Relaxed surfaces of Ni5Pt3 (P3m1)

Miller indices refer to the conventional cell with roughly a = 5.2 Å, c = 12.6 Å. A slab's termination, or an adsorbate's site, needn't be the most stable one. Unless it was free, the lattice is the bulk crystal's, which may come from another functional.

A (0001) slab (15 Ni and 9 Pt atoms, net moment 13.6 μB), relaxed in PBEsol with the first 8 atoms held:
24
Lattice="5.2171 0 0 -2.6085 4.5181 0 0 0 24.5423" pbc="T T F"
Ni 0 1.519 11.318
Pt 2.609 1.506 11.289
Ni -1.293 3.758 11.318
Ni 1.293 3.758 11.318
Ni 1.29 0.745 13.352
Ni 3.927 0.745 13.352
Pt 0 3.012 13.362
Ni 2.609 3.028 13.352
Pt 1.312 0.757 7.11
Pt 3.905 0.757 7.11
Pt 2.609 3.004 7.11
Ni 0 3.012 7.198
Pt 0 0 9.334
Ni -1.262 2.283 9.262
Ni 1.262 2.283 9.262
Ni 0 4.47 9.262
Ni 0 0 15.287
Ni 2.609 0.063 15.33
Ni 1.359 2.227 15.33
Ni 3.858 2.227 15.33
Pt 0 1.505 17.392
Ni 2.609 1.506 17.365
Pt -1.305 3.766 17.392
Pt 1.305 3.766 17.392
